Relaxed surfaces of CuCd2AlS4 (I-42m)

Miller indices refer to the conventional cell with roughly a = 5.6 Å, c = 11.2 Å. A slab's termination, or an adsorbate's site, needn't be the most stable one. Unless it was free, the lattice is the bulk crystal's, which may come from another functional.

A (101) slab (6 Al, 12 Cd, 6 Cu and 24 S atoms), relaxed in r2SCAN:
48
Lattice="5.5483 0 0 0 12.5453 0 0 0 29.3085" pbc="T T F"
S 4.662 4.434 7.654
S 1.586 10.799 7.779
Cu 5.519 12.112 8.256
Cd 2.976 3.136 8.676
Cd 0.244 8.968 8.802
S 1.338 6.789 8.926
S 3.858 0.65 9.055
Al 5.532 5.092 9.556
Al 2.67 11.358 9.678
S 1.321 3.409 10.443
S 4.023 9.66 10.396
Cd 5.518 1.326 10.894
Cd 2.723 7.502 10.887
S 4.178 5.519 11.376
S 1.327 11.812 11.457
Cu 2.761 3.832 12.217
Cu 5.487 10.067 12.185
S 4.171 2.105 12.905
S 1.385 8.364 12.875
Cd 2.739 0.081 13.404
Cd 5.512 6.322 13.36
S 1.331 4.296 14.017
S 4.085 10.563 13.983
Al 2.738 8.854 14.637
Al 5.512 2.603 14.671
S 1.311 0.894 15.326
S 4.105 7.161 15.292
Cd 2.738 5.135 15.949
Cd 5.513 11.376 15.905
S 4.159 3.093 16.433
S 1.397 9.352 16.403
Cu 2.713 1.389 17.124
Cu 5.535 7.624 17.092
S 1.404 5.937 17.933
S 4.101 12.19 17.851
Cd 5.497 3.954 18.422
Cd 2.744 10.131 18.415
S 1.249 1.797 18.912
S 4.095 8.047 18.866
Al 5.444 0.099 19.631
Al 2.758 6.365 19.752
S 1.083 10.806 20.254
S 4.112 4.668 20.383
Cd 3.018 2.488 20.507
Cd 0.201 8.321 20.633
Cu 2.745 11.89 21.052
S 4.36 0.657 21.529
S 1.887 7.023 21.654

A (101) slab (3 Al, 6 Cd, 3 Cu and 12 S atoms), relaxed in r2SCAN with the first 10 atoms held:
24
Lattice="5.5483 0 0 -2.7741 6.2727 0 0 0 28.5763" pbc="T T F"
Cu 2.774 3.819 11.434
S 4.191 2.101 12.166
Cd 2.774 0.069 12.678
S 1.357 4.284 13.243
Al 0 2.592 13.922
S 1.357 0.9 14.601
Cd 2.774 5.115 15.166
S -1.357 3.083 15.678
Cu 2.774 1.365 16.41
S 1.417 5.919 17.142
S -1.164 4.577 7.098
Cd 3.051 2.822 8.022
S 4.008 0.544 8.26
Al -0.06 5.097 8.899
S 1.294 3.4 9.724
Cd -0.006 1.263 10.047
S -1.392 5.552 10.767
Cd 0.064 3.85 17.541
S 1.353 1.76 18.238
Al -0.017 0.066 18.908
S -1.498 4.544 19.531
Cd 3.017 2.279 19.979
Cu 0.169 5.558 20.409
S 4.566 0.578 20.908

A (110) slab (3 Al, 6 Cd, 3 Cu and 12 S atoms), relaxed in r2SCAN with the first 8 atoms held:
24
Lattice="6.8587 0 0 -2.3705 6.436 0 0 0 24.23" pbc="T T F"
S 5.86 0.696 11.113
Cd 3.429 0 11.155
Cd -1.185 3.218 11.155
S 1.246 3.914 11.197
Cu 0 0 13.117
S 2.145 0.947 13.117
Al 2.244 3.218 13.117
S 4.341 4.096 13.117
S 1.387 3.816 6.947
S 5.897 0.671 7.3
Cd -0.801 3.125 7.672
Cd 1.279 6.107 7.672
Cu 2.079 3.333 9.068
S 2.107 0.906 9.178
S 4.366 4.146 9.178
Al -2.351 6.422 9.186
S 5.793 0.743 15.043
S 1.181 3.959 14.975
Cd 3.362 0.055 15.2
Cd 5.599 3.263 15.2
Cu 2.553 3.003 16.524
Al -2.109 6.253 16.556
S 2.071 0.882 17.208
S 4.376 4.188 17.208

A (102) slab (6 Al, 12 Cd, 6 Cu and 24 S atoms), relaxed in r2SCAN:
48
Lattice="5.5483 0 0 0 15.803 0 0 0 24.5638" pbc="T T F"
S 4.029 7.794 6.994
S 4.22 12.041 7.2
S 3.972 15.661 7.238
S 4.386 4.099 7.374
Cd 3.051 9.887 7.694
Cd 3.066 2.127 7.853
Cu 3.165 5.947 7.869
Al 3.1 13.753 7.901
Cd 5.396 7.881 9.057
S 1.348 5.84 9.238
Cu 5.352 11.843 9.214
S 1.325 13.699 9.221
Cd 5.535 0.055 9.258
Al 5.506 4.057 9.299
S 1.27 2.18 9.532
S 1.276 10.021 9.468
S 4.148 3.922 11.141
S 3.982 11.792 11.118
Cd 2.77 6.051 11.321
S 4.115 8.187 11.329
Al 2.659 9.922 11.274
S 4.146 0.175 11.411
Cu 2.738 2.051 11.359
Cd 2.662 13.944 11.423
Cd 5.436 11.928 13.141
S 1.341 1.882 13.235
Cd 5.544 4.017 13.243
Cu 5.512 8.018 13.204
S 1.372 9.894 13.152
Al 5.433 0.147 13.29
S 1.374 6.147 13.423
S 1.208 14.08 13.445
S 4.044 7.889 15.032
S 4.05 0.048 15.096
S 4.122 4.229 15.325
Al 2.732 6.012 15.264
Cd 2.761 10.014 15.306
S 4.1 12.173 15.343
Cu 2.577 14.029 15.35
Cd 2.622 2.188 15.507
Cu 0.391 4.122 16.695
Cd 0.292 7.942 16.711
Al 0.326 12.119 16.663
Cd 0.277 0.182 16.87
S 1.612 5.97 17.19
S 1.198 10.211 17.326
S 1.446 13.831 17.364
S 1.255 2.275 17.569

A (112) slab (4 Al, 8 Cd, 4 Cu and 16 S atoms), relaxed in r2SCAN with the first 12 atoms held:
32
Lattice="6.8587 0 0 0 7.8464 0 0 0 27.1833" pbc="T T F"
Cu 2.371 0 12.679
Cd 5.8 1.962 12.679
Al 2.371 3.923 12.679
Cd 5.8 5.885 12.679
S 3.369 2.004 13.375
S 3.369 5.843 13.375
S 0.226 0 13.626
S 0.274 3.923 13.557
Al 0.126 0 15.897
Cd 3.556 1.962 15.897
Cu 0.126 3.923 15.897
Cd 3.556 5.885 15.897
S 6.813 0 7.837
Cd 1.265 1.716 9.365
Cd 1.265 6.131 9.365
Al 5.184 0 9.454
S 2.964 0 10.177
S 5.729 2.084 10.21
Cu 4.47 3.923 10.2
S 5.729 5.762 10.21
S 2.279 3.923 10.343
S 1.127 1.9 16.613
S 1.127 5.946 16.613
S 4.896 0 16.731
S 4.817 3.923 16.844
Cu 5.201 0 19.017
Cd 0.766 2.281 19.072
Al 4.514 3.923 19.133
Cd 0.766 5.566 19.072
S 5.393 2.008 20.01
S 2.398 3.923 19.967
S 5.393 5.839 20.01
